Relaxed point defects in Mg8NbSb3N12 (P2)

Each is one defect in a periodic cell, named by the atoms that it adds and removes. Nearby atoms may have rearranged, and its site needn't be the most stable one. Unless it was free, the lattice is the bulk crystal's, which may come from another functional.

One N vacancy (Mg32N47Nb4Sb12, charge +3), loosely relaxed in r2SCAN:
95
Lattice="10.7709 0 -0.003 -3.6116 0 10.1897 3.5797 -9.314 5.0933" pbc="T T T"
N 0.851 -1.607 1.352
N 6.22 -1.6 1.351
Sb 1.783 -3.106 2.545
Sb 7.182 -3.096 2.531
Sb 4.464 -1.624 2.493
Mg 7.212 -0.027 2.512
Sb 9.884 -1.556 2.556
N 10.837 -6.269 3.729
N 5.41 -3.01 3.734
N 10.816 -3.041 3.745
N 2.76 -1.592 3.723
N 8.116 -1.615 3.732
N 5.444 -6.277 3.801
N 7.993 -4.668 3.79
N 2.635 -4.646 3.753
Mg 6.204 -7.929 5.001
Mg 11.686 -7.801 5.037
Mg 9.163 -6.172 4.959
Mg 6.174 -4.515 4.968
Mg 8.968 -9.258 5.07
Mg 3.601 -6.195 5.083
Mg 0.914 -4.656 5.09
Mg 3.542 -3.117 5.087
Mg 8.968 -3.146 5.089
Mg 0.871 -1.51 5.097
Mg 6.303 -1.529 5.108
Mg -1.798 -0.012 5.103
Mg 3.573 -0.069 5.154
N 12.642 -9.306 6.401
N 7.256 -9.25 6.405
N 4.513 -7.661 6.426
N 9.764 -7.654 6.437
N 1.745 -6.28 6.425
N 4.602 -4.695 6.422
N 9.893 -4.67 6.412
N 7.119 -3.096 6.436
N 1.744 -3.044 6.439
N -0.958 -1.619 6.44
N 4.429 -1.627 6.433
N 7.253 -0.011 6.408
Mg 5.356 -9.297 7.626
Nb 2.575 -7.762 7.636
Sb 10.727 -6.195 7.614
Sb -0.011 -3.087 7.638
Sb 5.369 -3.098 7.633
Sb 8.068 -1.557 7.633
Mg 2.639 -4.652 7.653
Mg 8.12 -4.546 7.743
Sb 2.683 -1.558 7.663
Nb 8.146 -7.954 7.81
Sb 5.191 -6.218 7.756
N 11.671 -7.696 8.834
N 6.333 -7.642 8.776
N 8.936 -6.261 8.774
N 0.786 -4.669 8.842
N 6.21 -4.697 8.807
N 3.623 -3.065 8.838
N 0.928 -1.615 8.837
N 6.316 -1.633 8.828
N 3.489 -9.301 8.862
N 8.913 -9.312 8.925
N 3.557 -6.263 8.907
N 9.009 -3.023 8.852
N -1.912 -0.023 8.856
N 3.491 -0.004 8.859
Mg 4.398 -7.81 10.223
Mg 9.891 -7.779 10.237
Mg 1.767 -6.164 10.2
Mg 7.175 -6.159 10.175
Mg 4.451 -4.658 10.223
Mg -0.913 -4.645 10.196
Mg 1.782 -3.135 10.173
Mg 7.165 -3.11 10.207
Mg -0.926 -1.527 10.169
Mg 4.471 -1.516 10.166
Mg 7.15 -0.009 10.166
N 5.438 -9.311 11.504
N 2.627 -7.687 11.539
N 8.025 -7.693 11.508
N -0.058 -6.273 11.52
N 5.321 -6.28 11.521
N 2.733 -4.656 11.543
N 8.129 -4.661 11.51
N -0.078 -3.045 11.51
N 5.32 -3.04 11.531
Mg 3.569 -9.311 12.738
Mg 8.954 -9.313 12.739
Nb 0.878 -7.745 12.717
Nb 6.281 -7.739 12.658
Sb 8.964 -6.202 12.742
Mg 0.866 -4.669 12.723
Mg 6.271 -4.654 12.719
Sb 3.564 -6.214 12.763
N 9.886 -7.689 13.932
N 4.479 -7.656 13.985

One N vacancy (Mg32N47Nb4Sb12, charge +1), loosely relaxed in r2SCAN:
95
Lattice="10.7709 0 -0.003 -3.6116 0 10.1897 3.5797 -9.314 5.0933" pbc="T T T"
N 0.851 -1.626 1.346
N 9.041 -0.016 1.305
N 6.211 -1.607 1.35
Sb 1.775 -3.105 2.546
Sb 7.181 -3.095 2.529
Sb 4.46 -1.608 2.503
Sb 9.862 -1.535 2.538
Mg 1.776 -0.013 2.549
N 10.819 -6.272 3.747
N 5.413 -3.024 3.726
N 10.803 -3.039 3.742
N 2.746 -1.617 3.735
N 8.105 -1.615 3.738
N 5.425 -6.278 3.791
N 2.618 -4.654 3.752
N 7.988 -4.67 3.786
N -0.089 0 3.77
N 5.325 -0.008 3.806
Mg 6.219 -7.891 5.048
Mg 9.113 -6.189 5.015
Mg 6.183 -4.544 5.003
Mg 8.959 -9.253 5.105
Mg 11.673 -7.813 5.084
Mg 3.576 -6.17 5.08
Mg 0.895 -4.665 5.097
Mg 3.553 -3.124 5.1
Mg 8.962 -3.14 5.086
Mg 0.857 -1.513 5.101
Mg 6.297 -1.519 5.095
Mg 3.561 -0.048 5.151
N 7.237 -9.273 6.421
N 4.419 -7.742 6.386
N 9.777 -7.668 6.437
N 1.744 -6.278 6.426
N 9.897 -4.674 6.426
N 4.524 -4.618 6.388
N 7.118 -3.08 6.429
N 1.728 -3.041 6.437
N -0.967 -1.618 6.441
N 4.423 -1.605 6.444
N 1.85 -0.004 6.427
N 7.256 -0.005 6.407
Sb 5.505 -6.2 7.536
Mg 10.804 -9.296 7.612
Nb 2.754 -7.696 7.606
Sb 10.743 -6.235 7.625
Mg 2.695 -4.657 7.624
Sb -0.014 -3.101 7.64
Sb 5.364 -3.104 7.641
Sb 8.058 -1.556 7.63
Mg 8.091 -4.583 7.72
Sb 2.668 -1.554 7.661
Nb 8.071 -7.891 7.848
N 11.678 -7.674 8.845
N 3.703 -6.274 8.791
N 8.931 -6.271 8.809
N 0.802 -4.672 8.842
N 3.613 -3.046 8.842
N 9.008 -3.031 8.845
N 0.917 -1.616 8.841
N 6.308 -1.61 8.824
N 6.33 -7.754 8.906
N 6.218 -4.628 8.879
N -1.911 -0.012 8.854
N 3.479 -0.003 8.869
Mg 1.777 -9.284 10.166
Mg 4.47 -7.795 10.173
Mg 9.898 -7.785 10.223
Mg 1.77 -6.182 10.179
Mg 7.142 -6.157 10.201
Mg -0.917 -4.656 10.189
Mg 4.478 -4.688 10.168
Mg 1.782 -3.14 10.169
Mg 7.145 -3.124 10.191
Mg -0.93 -1.522 10.175
Mg 4.463 -1.508 10.183
Mg 7.133 -0.005 10.176
N 2.635 -7.676 11.527
N 8.018 -7.691 11.534
N -0.066 -6.273 11.522
N 5.319 -6.28 11.532
N 2.739 -4.666 11.522
N 8.124 -4.666 11.519
N -0.08 -3.053 11.513
N 5.312 -3.045 11.536
Mg 3.563 -9.306 12.734
Mg 8.949 -9.31 12.739
Nb 0.871 -7.739 12.731
Nb 6.272 -7.744 12.696
Sb 8.952 -6.206 12.741
Mg 0.864 -4.665 12.72
Mg 6.258 -4.65 12.728
Sb 3.561 -6.215 12.754
N 9.877 -7.683 13.93
N 4.47 -7.662 13.985

One N vacancy (Mg32N47Nb4Sb12, charge -1), loosely relaxed in r2SCAN:
95
Lattice="10.7709 0 -0.003 -3.6116 0 10.1897 3.5797 -9.314 5.0933" pbc="T T T"
N 0.857 -1.621 1.346
N 9.042 -0.012 1.332
N 6.241 -1.616 1.37
Sb 1.795 -3.107 2.539
Sb 4.482 -1.556 2.549
Sb 9.874 -1.548 2.54
Sb 7.178 -3.099 2.586
N 5.417 -6.268 3.746
N 10.826 -3.045 3.73
N 2.731 -1.616 3.735
N 10.804 -6.265 3.756
N 2.615 -4.653 3.756
N 7.987 -4.63 3.822
N 5.441 -3.026 3.806
N 8.111 -1.618 3.801
N -0.086 -0.007 3.761
Mg 9.145 -3.098 5.041
Mg 8.96 -9.297 5.085
Mg 6.248 -7.8 5.063
Mg 11.643 -7.805 5.08
Mg 3.574 -6.217 5.061
Mg 8.948 -6.16 5.096
Mg 6.158 -4.772 5.053
Mg 0.909 -4.689 5.091
Mg 3.58 -3.147 5.111
Mg 0.929 -1.505 5.096
Mg 6.214 -1.387 5.074
N 7.248 -9.313 6.394
N 4.441 -7.723 6.425
N 9.818 -7.68 6.424
N 1.719 -6.293 6.42
N 7.123 -6.23 6.441
N 4.439 -4.777 6.373
N 9.901 -4.635 6.424
N 1.774 -3.064 6.433
N -0.777 -1.591 6.386
N 4.395 -1.535 6.4
Mg 5.36 -9.313 7.63
Mg 10.756 -9.294 7.635
Nb 2.683 -7.73 7.619
Nb 8.034 -7.746 7.622
Sb 5.351 -6.199 7.643
Sb 10.756 -6.216 7.637
Mg 2.693 -4.662 7.622
Sb 0.014 -3.087 7.633
Sb 5.429 -3.1 7.581
Sb 2.7 -1.559 7.631
Sb 8.075 -1.625 7.61
Mg -0.004 -0.003 7.622
Mg 8.089 -4.723 7.759
N 8.859 -9.3 8.847
N 6.286 -7.703 8.835
N 11.678 -7.685 8.837
N 9.005 -6.294 8.842
N 0.836 -4.664 8.837
N 3.652 -3.059 8.803
N -1.899 -0.039 8.819
N 3.601 -6.29 8.858
N 6.218 -4.742 8.935
N 9.055 -3.115 8.888
N 0.957 -1.622 8.851
N 6.257 -1.572 8.927
Mg 1.798 -9.305 10.181
Mg 7.153 -9.278 10.189
Mg 4.457 -7.795 10.191
Mg 9.847 -7.731 10.174
Mg 1.764 -6.177 10.186
Mg 7.142 -6.184 10.202
Mg -0.898 -4.667 10.197
Mg 4.475 -4.672 10.193
Mg 1.793 -3.136 10.194
Mg 7.144 -3.129 10.18
Mg -0.918 -1.531 10.177
Mg 4.486 -1.534 10.17
Mg 7.144 -0.021 10.154
N 10.777 -9.194 11.432
N 5.46 -9.287 11.507
N 2.631 -7.686 11.516
N 8.008 -7.663 11.522
N -0.073 -6.211 11.508
N 8.118 -4.65 11.522
N 2.742 -4.641 11.534
N 5.292 -6.266 11.557
N -0.047 -3.034 11.55
N 5.307 -3.047 11.57
Nb 0.833 -7.83 12.659
Nb 6.248 -7.736 12.736
Sb 8.96 -6.205 12.721
Mg 0.866 -4.684 12.733
Mg 6.257 -4.663 12.735
Mg 8.933 -9.311 12.757
Sb 3.531 -6.218 12.752
N 9.868 -7.689 13.93
N 7.05 -9.312 13.971
N 4.473 -7.688 13.955

One Nb vacancy (Mg32N48Nb3Sb12, charge -5), loosely relaxed in r2SCAN:
95
Lattice="10.7709 0 -0.003 -3.6116 0 10.1897 3.5797 -9.314 5.0933" pbc="T T T"
N 8.957 -0.142 1.208
N 0.866 -1.621 1.33
N 6.219 -1.641 1.34
N 3.689 -0.025 1.307
Mg 4.482 -4.655 2.544
Mg 9.867 -4.631 2.543
Sb 1.767 -3.088 2.547
Sb 7.194 -3.088 2.541
Sb 4.485 -1.521 2.544
Sb 9.87 -1.372 2.543
N 5.446 -6.275 3.716
N 10.79 -6.279 3.737
N 2.619 -4.65 3.745
N 5.428 -3.055 3.746
N 10.799 -3.086 3.737
N 2.748 -1.642 3.746
N 8.01 -4.67 3.766
N 8.1 -1.623 3.757
N 5.277 -0.025 3.781
N 0.007 -0.141 3.88
Mg 8.991 -9.298 5.125
Mg 6.298 -7.798 5.106
Mg 9.005 -6.177 5.112
Mg 6.272 -4.709 5.101
Mg 11.639 -4.656 5.092
Mg 3.584 -3.158 5.088
Mg 8.981 -3.113 5.08
Mg 0.882 -1.535 5.089
Mg 6.281 -1.501 5.075
Mg 3.565 -9.188 5.229
Mg 11.755 -7.81 5.219
Mg 3.485 -6.274 5.255
N 4.626 -7.697 6.313
N 1.685 -6.104 6.31
N 9.837 -7.707 6.416
N 7.178 -6.263 6.42
N 9.902 -4.655 6.449
N 4.544 -4.649 6.401
N 1.742 -3.016 6.445
N 7.127 -3.046 6.417
N 4.434 -1.618 6.434
N 1.876 -0.01 6.418
N 7.263 -0.007 6.417
N -0.956 -1.633 6.471
Mg 5.294 -9.252 7.639
Mg 10.831 -9.252 7.636
Nb 8.062 -7.62 7.638
Sb 10.945 -6.311 7.612
Mg 2.676 -4.748 7.64
Mg 8.062 -4.663 7.638
Sb -0.024 -3.134 7.648
Sb 5.374 -3.134 7.629
Sb 2.679 -1.556 7.639
Sb 8.064 -1.551 7.637
Mg -0.018 -0.001 7.618
Sb 5.178 -6.311 7.666
Mg 5.371 -0.002 7.659
N 6.221 -4.653 8.827
N 3.611 -3.018 8.834
N 0.92 -1.617 8.842
N 6.311 -1.635 8.805
N 6.287 -7.707 8.86
N 8.946 -6.263 8.857
N 0.808 -4.647 8.878
N 8.997 -3.046 8.859
N -1.909 -0.005 8.861
N 3.478 -0.009 8.859
N 11.499 -7.697 8.962
N 3.667 -6.103 8.969
Mg 1.788 -9.188 10.049
Mg 1.865 -6.272 10.025
Mg 7.133 -9.299 10.148
Mg 4.367 -7.809 10.056
Mg 9.828 -7.798 10.17
Mg 7.119 -6.177 10.163
Mg 4.485 -4.656 10.185
Mg 9.852 -4.709 10.176
Mg 1.769 -3.157 10.19
Mg 7.144 -3.112 10.197
Mg -0.927 -1.5 10.202
Mg 4.472 -1.535 10.186
N 2.645 -7.689 11.514
N 8.026 -7.69 11.528
N 5.334 -6.279 11.539
N 8.114 -4.672 11.51
N 2.733 -4.649 11.533
N -0.076 -3.054 11.534
N 5.324 -3.084 11.54
N -0.093 -6.275 11.564
Nb 0.871 -7.716 12.736
Nb 6.258 -7.74 12.731
Sb 3.57 -6.203 12.706
Sb 8.941 -6.206 12.758
N 4.487 -7.689 13.935
N 9.868 -7.69 13.951

One Nb vacancy (Mg32N48Nb3Sb12, charge -4, atomic moments summing to 0.7 μB), loosely relaxed in r2SCAN:
95
Lattice="10.7709 0 -0.003 -3.6116 0 10.1897 3.5797 -9.314 5.0933" pbc="T T T"
N 8.962 -0.132 1.215
N 0.863 -1.617 1.33
N 6.219 -1.636 1.341
N 3.689 -0.021 1.31
Mg 4.482 -4.655 2.545
Mg 9.868 -4.632 2.543
Sb 1.772 -3.084 2.544
Sb 7.189 -3.084 2.544
Sb 4.485 -1.53 2.544
Sb 9.87 -1.387 2.542
N 5.442 -6.275 3.722
N 10.794 -6.277 3.743
N 2.617 -4.649 3.746
N 5.426 -3.054 3.747
N 10.798 -3.069 3.736
N 2.747 -1.637 3.745
N 8.01 -4.667 3.762
N 8.104 -1.618 3.756
N 5.277 -0.02 3.778
N 0.003 -0.131 3.873
Mg 8.989 -9.3 5.119
Mg 6.301 -7.804 5.096
Mg 9.001 -6.179 5.104
Mg 6.27 -4.706 5.099
Mg 11.645 -4.647 5.086
Mg 3.586 -3.154 5.088
Mg 8.977 -3.114 5.08
Mg 0.89 -1.532 5.095
Mg 6.28 -1.503 5.077
Mg 3.569 -9.2 5.213
Mg 11.745 -7.809 5.202
Mg 3.498 -6.262 5.234
N 4.617 -7.696 6.318
N 1.691 -6.119 6.323
N 9.835 -7.703 6.416
N 7.164 -6.27 6.422
N 4.543 -4.652 6.404
N 9.914 -4.667 6.445
N 1.741 -3.021 6.444
N 7.128 -3.049 6.423
N 4.434 -1.618 6.436
N 1.874 -0.009 6.418
N 7.262 -0.008 6.416
N -0.956 -1.634 6.466
Mg 5.302 -9.257 7.638
Mg 10.823 -9.257 7.637
Nb 8.062 -7.641 7.638
Sb 10.921 -6.302 7.619
Mg 2.676 -4.732 7.64
Mg 8.062 -4.666 7.638
Sb -0.022 -3.13 7.649
Sb 5.372 -3.132 7.629
Sb 2.679 -1.557 7.639
Sb 8.064 -1.55 7.637
Mg -0.019 -0.001 7.619
Sb 5.203 -6.302 7.656
Mg 5.373 -0.002 7.658
N 6.209 -4.666 8.831
N 3.611 -3.022 8.835
N 0.92 -1.618 8.84
N 6.31 -1.637 8.81
N 6.289 -7.703 8.859
N 8.96 -6.27 8.854
N 0.809 -4.65 8.874
N 8.995 -3.05 8.854
N -1.907 -0.006 8.862
N 3.481 -0.008 8.86
N 11.508 -7.695 8.957
N 3.662 -6.118 8.955
Mg 1.854 -6.261 10.045
Mg 1.785 -9.199 10.066
Mg 4.379 -7.809 10.074
Mg 7.136 -9.3 10.155
Mg 9.824 -7.804 10.18
Mg 7.123 -6.179 10.171
Mg 9.854 -4.706 10.177
Mg 4.478 -4.647 10.191
Mg 1.766 -3.153 10.191
Mg 7.147 -3.113 10.197
Mg -0.926 -1.503 10.2
Mg 4.464 -1.532 10.181
N 2.643 -7.689 11.514
N 8.025 -7.69 11.53
N 5.331 -6.277 11.534
N 8.114 -4.669 11.514
N 2.734 -4.649 11.532
N -0.075 -3.053 11.533
N 5.323 -3.068 11.541
N -0.089 -6.276 11.557
Nb 0.871 -7.718 12.735
Nb 6.258 -7.741 12.732
Sb 3.569 -6.205 12.709
Sb 8.943 -6.207 12.756
N 4.488 -7.688 13.934
N 9.87 -7.69 13.951

One Sb vacancy (Mg32N48Nb4Sb11, charge -5), loosely relaxed in r2SCAN:
95
Lattice="10.7709 0 -0.003 -3.6116 0 10.1897 3.5797 -9.314 5.0933" pbc="T T T"
Mg 10.722 -0.003 0
N 0.86 -1.637 1.342
N 6.228 -1.633 1.318
N 9.002 -0.075 1.293
N 3.651 -0.005 1.307
Sb 1.791 -3.091 2.545
Sb 7.179 -3.094 2.543
Sb 9.848 -1.502 2.529
Mg 4.49 -4.647 2.556
Sb 4.509 -1.5 2.557
N 10.809 -6.27 3.746
N 2.616 -4.663 3.746
N 8.007 -4.665 3.746
N 5.43 -3.048 3.718
N 10.807 -3.037 3.742
N 2.726 -1.637 3.746
N 5.424 -6.282 3.761
N 8.128 -1.633 3.769
N 5.354 -0.074 3.793
N -0.066 -0.005 3.782
Mg 8.983 -9.248 5.142
Mg 9.004 -6.221 5.12
Mg 0.916 -4.686 5.113
Mg 8.965 -3.151 5.097
Mg 3.615 -3.104 5.091
Mg 0.887 -1.498 5.086
Mg 6.276 -1.534 5.091
Mg 3.632 -0.004 5.085
Mg 6.205 -7.759 5.173
Mg 11.692 -7.818 5.152
Mg 3.681 -6.137 5.19
Mg 6.253 -4.758 5.19
N 4.366 -7.836 6.342
N 7.274 -6.282 6.335
N 4.461 -4.519 6.294
N 9.907 -7.711 6.385
N 1.772 -6.258 6.436
N 9.953 -4.654 6.42
N 7.149 -3.06 6.424
N 1.717 -3.029 6.431
N -0.961 -1.609 6.445
N 1.875 -0.013 6.419
N 7.258 -0.006 6.411
N 4.438 -1.58 6.46
Mg 5.372 -9.262 7.638
Mg 10.758 -9.26 7.637
Nb 2.938 -7.591 7.625
Sb 10.758 -6.293 7.637
Mg 2.755 -4.686 7.609
Sb 5.37 -3.286 7.638
Sb -0.013 -3.117 7.639
Sb 2.701 -1.575 7.635
Sb 8.044 -1.573 7.64
Mg 5.372 -0.029 7.638
Nb 7.807 -7.591 7.65
Mg 7.989 -4.686 7.667
N 8.973 -6.257 8.84
N 9.028 -3.028 8.844
N 0.934 -1.609 8.834
N 6.306 -1.58 8.815
N 6.377 -7.835 8.933
N 11.609 -7.711 8.888
N 3.47 -6.282 8.943
N 0.79 -4.653 8.857
N 3.594 -3.06 8.853
N -1.901 -0.012 8.86
N 3.486 -0.007 8.864
N 6.283 -4.517 8.981
Mg 1.762 -9.248 10.133
Mg 4.538 -7.759 10.102
Mg 9.822 -7.818 10.121
Mg 7.063 -6.135 10.084
Mg 4.49 -4.757 10.086
Mg 1.739 -6.22 10.156
Mg 9.827 -4.685 10.162
Mg 1.778 -3.15 10.18
Mg 7.128 -3.103 10.184
Mg -0.913 -1.497 10.192
Mg 4.468 -1.534 10.184
N 8.029 -7.678 11.531
N -0.065 -6.27 11.531
N 5.321 -6.283 11.514
N 2.737 -4.665 11.531
N 8.128 -4.663 11.53
N -0.063 -3.036 11.535
N 2.63 -7.695 11.552
N 5.315 -3.048 11.557
Mg 3.566 -9.308 12.733
Nb 0.857 -7.757 12.737
Nb 6.276 -7.757 12.726
Sb 3.567 -6.215 12.733
Sb 8.951 -6.21 12.732
Mg 6.255 -4.647 12.72
N 4.502 -7.695 13.914
N 9.874 -7.678 13.931

One Sb vacancy (Mg32N48Nb4Sb11, charge -4, atomic moments summing to 0.7 μB), loosely relaxed in r2SCAN:
95
Lattice="10.7709 0 -0.003 -3.6116 0 10.1897 3.5797 -9.314 5.0933" pbc="T T T"
N 0.86 -1.632 1.343
N 6.229 -1.63 1.324
N 9.012 -0.058 1.3
N 3.654 -0.001 1.313
Sb 1.794 -3.091 2.544
Sb 7.177 -3.099 2.543
Sb 9.853 -1.504 2.531
Mg 4.489 -4.649 2.553
Sb 4.502 -1.506 2.554
N 10.811 -6.272 3.745
N 2.618 -4.662 3.747
N 8.008 -4.666 3.749
N 5.428 -3.044 3.721
N 10.806 -3.036 3.739
N 2.726 -1.631 3.747
N 5.423 -6.283 3.762
N 8.125 -1.63 3.762
N 5.341 -0.058 3.787
N -0.068 -0.001 3.776
Mg 8.981 -9.25 5.139
Mg 11.688 -7.816 5.143
Mg 9.014 -6.213 5.106
Mg 0.915 -4.683 5.109
Mg 3.603 -3.106 5.082
Mg 8.967 -3.147 5.094
Mg 0.884 -1.501 5.087
Mg 6.278 -1.531 5.088
Mg 3.629 -0.017 5.097
Mg 6.215 -7.77 5.158
Mg 3.672 -6.138 5.171
Mg 6.257 -4.743 5.175
N 4.376 -7.832 6.336
N 7.256 -6.282 6.338
N 4.468 -4.525 6.3
N 9.893 -7.7 6.388
N 1.773 -6.261 6.434
N 9.949 -4.659 6.42
N 7.146 -3.059 6.424
N 1.72 -3.033 6.434
N -0.959 -1.611 6.443
N 1.874 -0.014 6.419
N 7.257 -0.009 6.412
N 4.438 -1.6 6.459
Mg 5.372 -9.273 7.637
Mg 10.757 -9.257 7.637
Nb 2.946 -7.597 7.602
Sb 10.758 -6.285 7.637
Mg 2.749 -4.683 7.612
Sb 5.376 -3.275 7.64
Sb -0.015 -3.118 7.639
Sb 2.696 -1.573 7.639
Sb 8.048 -1.575 7.635
Mg 5.372 -0.032 7.638
Nb 7.798 -7.597 7.674
Mg 7.994 -4.681 7.665
N 8.97 -6.261 8.841
N 9.024 -3.033 8.842
N 0.932 -1.611 8.834
N 6.306 -1.596 8.817
N 6.368 -7.831 8.939
N 11.619 -7.701 8.886
N 3.488 -6.281 8.938
N 0.795 -4.658 8.855
N 3.6 -3.058 8.85
N -1.902 -0.014 8.86
N 3.487 -0.008 8.864
N 6.279 -4.524 8.979
Mg 1.763 -9.25 10.135
Mg 4.527 -7.769 10.117
Mg 9.826 -7.816 10.129
Mg 7.071 -6.135 10.104
Mg 4.489 -4.744 10.099
Mg 1.73 -6.213 10.168
Mg 9.83 -4.683 10.166
Mg 1.778 -3.148 10.181
Mg 7.138 -3.105 10.194
Mg -0.911 -1.502 10.191
Mg 4.465 -1.53 10.188
Mg 7.113 -0.016 10.18
N 2.631 -7.693 11.545
N 8.03 -7.685 11.53
N -0.068 -6.272 11.53
N 5.32 -6.284 11.515
N 2.737 -4.666 11.527
N 8.127 -4.663 11.529
N -0.06 -3.037 11.534
N 5.315 -3.042 11.556
Mg 3.566 -9.308 12.733
Nb 0.856 -7.753 12.741
Nb 6.278 -7.753 12.722
Sb 3.565 -6.213 12.733
Sb 8.952 -6.21 12.732
Mg 6.256 -4.648 12.722
N 4.501 -7.693 13.921
N 9.873 -7.684 13.932

One interstitial N atom (Mg32N49Nb4Sb12, charge +1), loosely relaxed in r2SCAN:
97
Lattice="10.7709 0 -0.003 -3.6116 0 10.1897 3.5797 -9.314 5.0933" pbc="T T T"
N 3.697 -0.02 1.322
N 9.029 -0.022 1.344
N 0.839 -1.737 1.35
N 6.226 -1.639 1.352
Sb 1.774 -3.139 2.546
Sb 9.87 -1.582 2.537
Mg 7.125 -0.041 2.54
Sb 7.176 -3.118 2.561
Sb 4.493 -1.586 2.565
Mg 1.854 -0.133 2.687
N 2.593 -4.668 3.749
N 5.421 -6.298 3.759
N 10.796 -6.297 3.756
N 7.995 -4.685 3.758
N 5.422 -3.07 3.752
N 10.795 -3.069 3.761
N 2.741 -1.66 3.768
N 8.121 -1.633 3.752
N -0.087 -0.004 3.754
N 5.293 -0.032 3.778
Mg 6.402 -7.834 5.003
Mg 3.452 -6.036 5.012
Mg 11.655 -7.819 5.11
Mg 8.97 -6.184 5.084
Mg 6.259 -4.684 5.1
Mg 11.622 -4.663 5.082
Mg 3.586 -3.115 5.114
Mg 8.963 -3.149 5.088
Mg 0.888 -1.553 5.113
Mg 6.281 -1.522 5.089
Mg 3.606 -0.005 5.125
Mg 8.968 -0.049 5.151
N 4.537 -8.44 6.317
N 4.448 -7.2 6.293
N 9.834 -7.698 6.442
N 1.728 -6.298 6.45
N 7.138 -6.287 6.427
N 9.912 -4.654 6.417
N 7.118 -3.053 6.45
N -0.95 -1.625 6.437
N 1.861 -0.021 6.413
N 7.247 -0.027 6.42
N 4.542 -4.588 6.455
N 1.729 -3.062 6.451
N 4.419 -1.592 6.45
Nb 8.01 -7.755 7.606
Sb 10.69 -6.189 7.613
Mg 2.668 -4.662 7.647
Mg 8.073 -4.648 7.641
Sb 5.349 -3.065 7.631
Sb 2.663 -1.563 7.649
Sb 8.065 -1.574 7.623
Mg -0.01 -0.011 7.624
Mg 5.356 0 7.622
Sb 5.416 -6.09 7.746
Sb -0.015 -3.097 7.651
Nb 2.473 -7.743 7.813
N 6.278 -7.695 8.838
N 3.583 -6.308 8.839
N 9 -3.058 8.832
N 0.919 -1.624 8.847
N 6.3 -1.635 8.833
N 11.656 -7.729 8.899
N 8.995 -6.292 8.851
N 0.793 -4.688 8.854
N 6.213 -4.629 8.903
N 3.607 -3.05 8.853
N -1.896 -0.024 8.855
N 3.481 -0.017 8.875
Mg 7.026 -0.147 10.077
Mg 4.465 -7.816 10.195
Mg 9.822 -7.828 10.198
Mg 7.175 -6.206 10.215
Mg 9.844 -4.698 10.191
Mg 4.458 -4.645 10.225
Mg 7.16 -3.178 10.197
Mg 1.758 -3.141 10.197
Mg -0.948 -1.534 10.207
Mg 4.42 -1.542 10.207
Mg 1.791 -0.021 10.194
Mg 1.738 -6.158 10.257
N 2.633 -7.7 11.529
N 8.014 -7.718 11.524
N -0.07 -6.297 11.532
N 5.317 -6.292 11.52
N 2.726 -4.673 11.527
N 8.12 -4.71 11.529
N -0.07 -3.065 11.546
N 5.3 -3.068 11.543
Nb 6.254 -7.752 12.748
Sb 3.567 -6.227 12.718
Sb 8.936 -6.248 12.717
Mg 0.867 -4.666 12.73
Mg 6.248 -4.679 12.737
Nb 0.868 -7.752 12.783
N 4.496 -7.704 13.939
N 9.865 -7.702 13.946

One interstitial N atom (Mg32N49Nb4Sb12, charge +3), loosely relaxed in r2SCAN:
97
Lattice="10.7709 0 -0.003 -3.6116 0 10.1897 3.5797 -9.314 5.0933" pbc="T T T"
Mg 5.411 -0.023 0.03
N 3.698 -0.041 1.338
N 9.057 -0.001 1.332
N 0.862 -1.621 1.355
N 6.231 -1.634 1.373
Mg 9.902 -4.646 2.543
Sb 9.874 -1.558 2.519
Mg 1.796 -0.01 2.546
Mg 7.174 -0.015 2.537
Sb 1.788 -3.097 2.564
Sb 7.185 -3.111 2.558
Sb 4.482 -1.576 2.562
N 5.308 -6.309 3.605
N 10.794 -6.281 3.759
N 2.637 -4.672 3.781
N 7.975 -4.685 3.755
N 5.435 -3.079 3.765
N 10.809 -3.039 3.759
N 2.743 -1.623 3.76
N 8.127 -1.628 3.752
N -0.07 0 3.767
N 5.294 -0.002 3.789
N 5.341 -6.135 4.756
Mg 3.571 -9.256 5.108
Mg 11.625 -7.811 5.145
Mg 8.937 -6.194 5.1
Mg 11.621 -4.651 5.096
Mg 3.581 -3.148 5.118
Mg 9.021 -3.121 5.094
Mg 0.915 -1.515 5.098
Mg 6.247 -1.521 5.089
Mg 8.992 -0.099 5.053
Mg 3.571 -0.022 5.111
Mg 6.4 -7.998 5.176
Mg 3.279 -6.193 5.234
Mg 6.414 -4.43 5.243
N 7.2 -0.03 6.33
N 4.464 -7.666 6.394
N 9.821 -7.693 6.445
N 7.148 -6.259 6.443
N 9.907 -4.641 6.433
N 1.689 -6.271 6.469
N 4.511 -4.596 6.499
N 1.726 -3.041 6.451
N 7.134 -2.998 6.479
N -0.979 -1.603 6.467
N 4.432 -1.603 6.466
Sb 5.368 -6.204 7.624
Sb 10.725 -6.19 7.617
Sb 2.668 -1.557 7.639
Nb 8.064 -7.777 7.703
Mg 8.067 -4.655 7.671
Mg 2.655 -4.641 7.676
Sb -0.011 -3.104 7.652
Sb 5.353 -3.07 7.691
Sb 8.086 -1.621 7.707
Mg 5.336 -0.021 7.683
Nb 2.607 -7.747 7.775
N 6.306 -7.69 8.834
N 0.924 -1.61 8.846
N 11.68 -7.703 8.863
N 3.61 -6.289 8.85
N 8.992 -6.273 8.856
N 0.801 -4.669 8.866
N 6.2 -4.653 8.853
N 9.016 -3.055 8.877
N 3.603 -3.024 8.886
N 6.326 -1.597 8.855
Mg 4.532 -7.819 10.158
Mg 9.805 -7.778 10.151
Mg 1.758 -6.151 10.209
Mg 7.155 -6.159 10.189
Mg 4.487 -4.652 10.166
Mg 9.846 -4.662 10.186
Mg 1.778 -3.113 10.179
Mg 7.157 -3.138 10.214
Mg -0.91 -1.549 10.212
Mg 4.466 -1.512 10.222
N 5.44 -9.313 11.515
N 8.025 -7.7 11.534
N -0.04 -6.278 11.541
N 5.394 -6.269 11.458
N 8.143 -4.669 11.542
N 5.316 -3.057 11.537
N -0.069 -3.039 11.534
N 2.616 -7.669 11.554
N 2.733 -4.697 11.552
Nb 0.792 -7.955 12.514
Sb 3.753 -6.219 12.599
Mg 0.817 -4.569 12.64
Mg 3.581 -9.301 12.738
Nb 6.365 -7.774 12.755
Sb 8.973 -6.206 12.754
N 4.432 -7.665 13.935
N 9.908 -7.687 13.917
N 1.669 -9.271 13.953
N 7.062 -9.306 13.982
